Relaxed point defects in In3GaAs4 (P-43m)

Each is one defect in a periodic cell, named by the atoms that it adds and removes. Nearby atoms may have rearranged, and its site needn't be the most stable one. Unless it was free, the lattice is the bulk crystal's, which may come from another functional.

Zn in place of one In atom (As24Ga6In17Zn, charge +1), relaxed in r2SCAN+rVV10:
48
Lattice="-5.9729 -5.9729 5.9729 -5.9729 5.9729 5.9729 -5.9729 0 -11.9458" pbc="T T T"
As -7.463 -1.466 -10.435
In -9.011 0.02 -8.893
As -7.435 1.474 -7.413
As -10.517 4.522 -7.388
Ga -5.881 0.099 -6.056
In -8.945 -2.853 -5.86
In -9.028 2.915 -5.936
As -7.21 -1.359 -4.636
As -13.416 -1.444 -4.501
As -10.549 1.376 -4.487
As -10.35 -3.883 -3.892
In -8.876 -0.102 -3.091
Zn -12.452 -2.962 -2.963
In -3.028 0.016 -3.044
In -5.983 2.976 -2.998
In -11.906 2.988 -2.946
As -10.308 -2.033 -2.049
As -7.421 1.382 -1.474
As -10.463 4.586 -1.473
As -4.516 -1.423 -1.441
As -13.471 1.498 -1.412
In -8.849 -3.038 -0.115
In -8.93 2.996 -0.07
Ga -5.968 0 -0.019
Ga -12.233 0.224 0.229
As -10.473 -4.454 1.374
As -7.414 -1.43 1.384
As -10.452 1.407 1.388
As -4.557 1.414 1.44
As -7.412 4.528 1.432
As -13.474 -1.442 1.461
In -5.978 -2.975 2.954
In -8.957 -0.055 2.993
In -11.898 2.994 2.959
In -6.01 2.954 2.983
In -14.875 0.133 3.063
As -7.449 -4.507 4.515
As -10.506 -1.484 4.54
As -4.583 -1.447 4.569
As -13.185 1.378 4.579
As -7.422 1.402 4.554
Ga -6.309 5.697 5.725
In -8.979 -2.991 6.023
Ga -11.87 -0.069 6.014
Ga -6.012 -0.029 6.008
In -8.983 2.955 5.968
As -10.519 1.422 7.428
In -8.981 0.002 8.96

Zn in place of one In atom (As48Ga12In35Zn, charge -1), relaxed in r2SCAN+rVV10:
96
Lattice="5.9729 11.9458 5.9729 5.9729 5.9729 -11.9458 -5.9729 11.9458 -5.9729" pbc="T T T"
Ga 0.024 17.956 -17.87
As 1.334 19.451 -16.398
In 2.94 17.966 -14.967
In 2.989 11.95 -14.922
In -0.002 14.948 -14.931
As 4.556 13.364 -13.36
As 1.438 16.502 -13.379
As 4.523 19.348 -13.375
As 4.529 25.308 -13.381
In 2.984 14.928 -11.953
Ga -0.025 17.952 -11.989
In 2.94 20.937 -11.995
In 3.034 8.994 -11.899
Ga 0.008 11.944 -11.941
Ga 5.951 11.9 -11.905
Ga 5.965 17.922 -11.949
Ga 5.966 23.889 -11.941
As 1.441 13.371 -10.507
As -1.424 16.502 -10.528
As 4.538 16.488 -10.514
As 1.429 19.351 -10.538
As 4.525 22.452 -10.528
As 7.399 25.327 -10.512
As 4.638 10.426 -10.415
In 0.017 8.963 -8.955
Zn 5.973 8.961 -8.958
In 3.029 11.905 -8.99
In -0.006 14.931 -8.962
In 5.971 14.918 -8.96
In 2.978 17.928 -8.968
In 8.964 17.931 -8.95
In 5.971 20.913 -8.957
In 2.984 23.895 -8.969
In 3.033 6.024 -8.927
In 8.914 11.906 -8.929
In -2.99 11.953 -8.947
As 4.639 7.502 -7.495
As 7.307 10.427 -7.506
As 1.446 10.525 -7.402
As -1.44 13.389 -7.389
As 4.542 13.363 -7.4
As 1.428 16.495 -7.406
As 7.401 16.489 -7.409
As 4.544 19.347 -7.402
As 10.516 19.35 -7.384
As 1.425 22.46 -7.414
As 7.416 22.454 -7.393
As 4.547 25.321 -7.407
In 2.992 2.995 -5.979
Ga 0.01 5.971 -5.974
In 3.028 8.928 -6.022
In -2.988 8.968 -5.968
Ga -0.003 11.941 -5.974
Ga 5.997 11.899 -6.014
In 2.988 14.925 -5.983
In 8.962 14.929 -5.97
Ga -0.009 17.913 -5.963
Ga 5.983 17.922 -5.965
In 2.987 20.907 -5.973
In -3.031 14.9 -5.932
As 1.439 7.42 -4.56
As 4.532 10.521 -4.557
As 7.393 13.366 -4.564
As -1.444 10.531 -4.529
As 1.424 13.383 -4.544
As -1.454 16.492 -4.542
As 4.537 16.491 -4.545
As 10.503 16.502 -4.544
As 1.424 19.358 -4.54
As 7.42 19.356 -4.545
As 4.539 22.466 -4.535
In 0.001 2.99 -2.966
In 2.984 5.974 -2.995
In -0.006 8.954 -2.988
In 5.967 8.955 -3.005
In 2.988 11.944 -2.993
In -0.021 14.929 -2.987
In 5.986 14.932 -2.994
In 2.987 17.924 -2.983
In -0.008 20.909 -2.969
As 1.441 4.553 -1.424
As 4.545 7.405 -1.433
As 1.429 10.52 -1.434
As 4.548 13.38 -1.433
As 1.424 16.488 -1.436
As 7.417 16.504 -1.448
As 4.546 19.357 -1.428
As 1.421 22.478 -1.417
In 2.981 8.953 0.001
Ga 5.978 11.946 0.004
In 2.99 14.934 -0.001
As 1.431 7.395 1.424
As 4.537 10.519 1.431
As 1.428 13.381 1.428
As 7.403 13.39 1.431
As 4.545 16.492 1.435

One As vacancy (As23Ga6In18, charge +3), relaxed in r2SCAN+rVV10:
47
Lattice="-5.9729 -5.9729 5.9729 -5.9729 5.9729 5.9729 -5.9729 0 -11.9458" pbc="T T T"
As -7.421 1.378 -7.411
In -8.653 -2.695 -6.239
In -8.989 2.948 -5.958
Ga -5.922 0.057 -5.941
As -7.33 -1.382 -4.487
As -10.506 1.398 -4.537
As -4.53 1.468 -4.531
In -8.937 0.029 -2.982
In -3.021 -0.023 -3.015
In -11.92 2.954 -3.021
In -12.203 -2.691 -2.691
As -10.441 -1.38 -1.372
As -4.54 -1.421 -1.425
As -13.361 1.38 -1.447
As -7.398 1.447 -1.437
As -10.563 4.547 -1.435
In -8.936 -2.992 0.043
Ga -5.995 -0.012 -0.02
Ga -11.885 0.06 0.05
In -8.946 2.987 -0.002
As -13.365 -1.432 1.366
As -7.388 -1.43 1.438
As -4.589 1.419 1.418
As -7.413 4.555 1.423
As -1.473 -1.465 1.47
As -10.461 1.444 1.461
In -5.966 -3.02 2.938
In -11.941 -2.977 2.993
In -8.933 -0.027 3.004
In -3.059 0.01 2.956
In -11.88 2.979 2.989
In -6.014 2.968 2.955
In -14.642 -0.252 3.259
As -7.441 -4.517 4.504
As -4.601 -1.451 4.545
As -10.511 -1.431 4.539
As -7.401 1.429 4.546
As -4.516 4.506 4.509
As -13.314 1.482 4.589
Ga -6.309 5.645 5.645
In -8.982 2.963 5.944
In -9.023 -3.028 5.973
Ga -11.918 -0.025 5.994
Ga -5.976 0.033 5.978
As -7.415 -1.452 7.345
As -10.508 1.423 7.389
In -8.981 0.002 8.913

One As vacancy (As23Ga6In18, charge +1), relaxed in r2SCAN+rVV10:
47
Lattice="-5.9729 -5.9729 5.9729 -5.9729 5.9729 5.9729 -5.9729 0 -11.9458" pbc="T T T"
As -7.453 -1.466 -10.454
In -8.97 0.037 -8.895
As -10.542 -1.467 -7.362
As -7.337 1.474 -7.438
As -10.48 4.504 -7.42
In -8.736 -2.812 -6.074
Ga -5.984 0.021 -5.974
Ga -11.966 -0.03 -5.907
In -8.892 3.007 -5.938
As -10.479 1.421 -4.553
As -13.19 -1.613 -4.451
As -4.611 1.529 -4.543
As -7.353 -1.392 -4.434
In -11.506 -3.32 -3.088
In -14.845 -0.085 -3.02
In -3.095 0.022 -3.029
In -11.866 2.996 -2.984
In -8.996 0.008 -2.917
As -10.502 4.647 -1.475
As -10.525 -1.479 -1.411
As -4.546 -1.438 -1.413
As -13.346 1.404 -1.446
As -7.408 1.451 -1.417
In -8.911 -2.959 0.034
Ga -11.97 -0.047 0.029
Ga -5.981 -0.001 0.009
In -8.957 3.047 -0.036
As -10.499 1.442 1.39
As -4.541 1.424 1.444
As -7.362 -1.434 1.481
As -13.55 -1.24 1.521
As -7.436 4.564 1.461
In -15.267 0.439 2.871
In -5.92 -3.049 2.967
In -12.042 -2.886 3
In -8.964 0.012 2.984
In -11.917 2.923 3.034
In -6.011 2.955 2.98
As -7.466 -4.522 4.503
As -13.42 1.415 4.547
As -10.503 -1.433 4.553
As -7.401 1.403 4.578
Ga -6.317 5.646 5.656
In -8.948 -2.961 6.031
Ga -11.973 -0.029 5.96
In -8.987 2.947 5.978
As -10.483 1.347 7.409

One As vacancy (As23Ga6In18, charge -1), relaxed in r2SCAN+rVV10:
47
Lattice="-5.9729 -5.9729 5.9729 -5.9729 5.9729 5.9729 -5.9729 0 -11.9458" pbc="T T T"
In -9.047 -0.143 -8.76
As -7.436 1.459 -7.453
As -10.475 -1.678 -7.122
Ga -5.939 0.034 -6.088
In -8.984 3.048 -5.998
Ga -11.952 -0.076 -5.897
Ga -12.162 -5.649 -5.614
In -8.86 -3.35 -5.55
As -7.3 -1.421 -4.599
As -4.54 1.473 -4.585
As -13.39 -1.495 -4.461
As -10.488 1.427 -4.544
In -11.939 -3.567 -3.529
In -8.935 -0.084 -3.024
In -3.02 0.017 -3.007
In -11.886 3.044 -2.986
In -14.928 -0.036 -2.87
As -10.564 -1.694 -1.718
As -10.384 4.782 -1.676
As -7.413 1.417 -1.453
As -4.517 -1.411 -1.396
As -13.304 1.446 -1.427
As -16.615 -1.218 -1.195
Ga -11.869 -0.142 -0.182
In -8.94 -2.962 -0.079
In -8.961 3.094 -0.127
Ga -5.97 0.047 0.058
As -10.484 1.429 1.294
As -7.383 -1.451 1.444
As -13.352 -1.388 1.376
As -7.409 4.547 1.441
As -1.531 -1.453 1.515
As -4.538 1.437 1.57
In -14.868 0.464 2.582
In -8.948 0.039 2.941
In -11.973 -2.971 2.96
In -11.866 3.001 2.964
In -5.961 -3.001 3.059
In -5.969 3.082 3.108
As -10.544 -1.393 4.514
As -13.319 1.454 4.516
As -7.509 -4.501 4.555
As -7.378 1.399 4.58
In -9.034 -2.938 6
Ga -11.952 0.02 5.983
In -8.966 2.948 5.998
As -10.502 1.4 7.459

One As vacancy (As23Ga6In18, charge -3), relaxed in r2SCAN+rVV10:
47
Lattice="-5.9729 -5.9729 5.9729 -5.9729 5.9729 5.9729 -5.9729 0 -11.9458" pbc="T T T"
As -7.306 -1.281 -10.574
In -8.949 -0.123 -8.866
As -7.48 1.453 -7.356
As -10.437 -1.623 -7.256
Ga -6.076 -0.054 -5.981
In -9.006 3.07 -5.964
Ga -11.906 -0.108 -5.93
Ga -11.706 -5.379 -5.772
In -9.185 -3.635 -5.728
As -7.512 -1.602 -4.638
As -4.629 1.45 -4.556
As -13.231 -1.629 -4.463
As -10.508 1.428 -4.528
In -11.692 -3.599 -3.182
In -5.998 -2.964 -2.984
In -14.82 -0.126 -2.969
In -8.976 -0.12 -3.014
In -3.026 0.024 -3.029
In -11.932 3.075 -3.017
As -10.466 4.722 -1.552
As -10.598 -1.574 -1.52
As -13.313 1.446 -1.487
As -7.438 1.421 -1.477
As -4.521 -1.432 -1.424
As -16.557 -1.3 -1.356
Ga -11.949 -0.059 -0.071
In -8.999 3.05 -0.093
In -8.973 -2.967 -0.005
Ga -5.963 0.045 -0.008
As -7.395 -1.398 1.432
As -10.521 1.451 1.384
As -7.405 4.516 1.433
As -13.518 -1.256 1.487
As -4.509 1.407 1.483
In -15.177 0.629 2.769
In -12.041 -2.898 2.942
In -5.958 -2.97 2.995
In -8.962 0.048 2.988
In -5.925 3.008 3.043
As -7.444 -4.524 4.479
As -10.529 -1.42 4.549
As -13.36 1.442 4.576
As -7.361 1.4 4.589
In -8.935 -2.983 5.965
Ga -11.926 0.031 6.008
In -8.882 3.027 6.032
As -10.427 1.415 7.445

One As vacancy (As23Ga6In18, charge -2, atomic moments summing to 0.6 μB), relaxed in r2SCAN+rVV10:
47
Lattice="-5.9729 -5.9729 5.9729 -5.9729 5.9729 5.9729 -5.9729 0 -11.9458" pbc="T T T"
In -9.011 -0.137 -8.8
As -7.453 1.461 -7.418
As -10.468 -1.655 -7.172
Ga -5.998 0.014 -6.045
In -8.993 3.055 -5.984
Ga -11.943 -0.094 -5.894
Ga -11.984 -5.564 -5.67
In -8.95 -3.414 -5.62
As -7.378 -1.468 -4.597
As -4.585 1.478 -4.572
As -10.499 1.43 -4.534
As -13.303 -1.576 -4.44
In -11.765 -3.613 -3.375
In -5.945 -2.968 -2.988
In -8.96 -0.083 -3.002
In -3.036 0.025 -3.018
In -11.916 3.056 -3.001
In -14.885 -0.084 -2.915
As -10.581 -1.625 -1.61
As -10.43 4.762 -1.625
As -13.308 1.442 -1.454
As -7.424 1.43 -1.454
As -4.523 -1.421 -1.404
As -16.595 -1.261 -1.269
Ga -11.908 -0.101 -0.115
In -8.988 3.083 -0.111
In -8.952 -2.953 -0.041
Ga -5.968 0.045 0.032
As -10.505 1.446 1.342
As -7.385 -1.426 1.448
As -13.449 -1.313 1.436
As -7.416 4.535 1.442
As -1.468 -1.392 1.452
As -4.528 1.421 1.533
In -15.039 0.571 2.646
In -5.966 -2.998 3.042
In -12.012 -2.926 2.954
In -8.958 0.044 2.965
In -5.951 3.046 3.078
As -7.495 -4.516 4.524
As -10.537 -1.406 4.536
As -13.353 1.449 4.541
As -7.373 1.396 4.589
In -8.986 -2.955 5.996
Ga -11.954 0.022 5.991
In -8.943 2.971 6.013
As -10.48 1.399 7.454

One As vacancy (As23Ga6In18, atomic moments summing to 0.5 μB), relaxed in r2SCAN+rVV10:
47
Lattice="-5.9729 -5.9729 5.9729 -5.9729 5.9729 5.9729 -5.9729 0 -11.9458" pbc="T T T"
As -7.452 -1.462 -10.448
In -8.992 -0.046 -8.818
As -7.41 1.467 -7.39
As -10.43 -1.608 -7.211
Ga -5.982 -0.009 -6.026
Ga -11.926 -0.08 -5.933
In -8.938 3.007 -5.901
In -8.918 -3.28 -5.652
As -4.609 1.505 -4.576
As -13.243 -1.576 -4.456
As -7.361 -1.444 -4.538
As -10.502 1.411 -4.531
In -11.654 -3.28 -3.035
In -14.833 -0.023 -3.006
In -8.924 -0.019 -2.979
In -3.075 0.032 -3.05
In -11.854 3.02 -2.963
As -10.431 4.756 -1.6
As -10.483 -1.468 -1.442
As -16.455 -1.431 -1.438
As -4.512 -1.418 -1.406
As -13.334 1.458 -1.44
As -7.396 1.459 -1.434
In -8.98 3.08 -0.096
In -8.902 -2.97 0.016
Ga -11.95 -0.04 -0.037
Ga -5.972 0.016 0.01
As -10.507 1.473 1.365
As -7.43 4.558 1.434
As -7.358 -1.429 1.475
As -13.493 -1.262 1.482
As -4.526 1.394 1.487
In -15.182 0.592 2.641
In -5.889 -2.982 3.014
In -12.013 -2.894 2.973
In -8.962 0.041 2.957
In -11.906 2.997 3.013
In -5.998 2.973 2.981
As -7.469 -4.498 4.492
As -10.493 -1.422 4.543
As -13.407 1.441 4.494
As -7.377 1.393 4.573
Ga -6.335 5.672 5.662
Ga -11.982 -0.008 5.931
In -8.965 -2.971 6.042
In -8.974 2.934 5.985
As -10.515 1.372 7.414
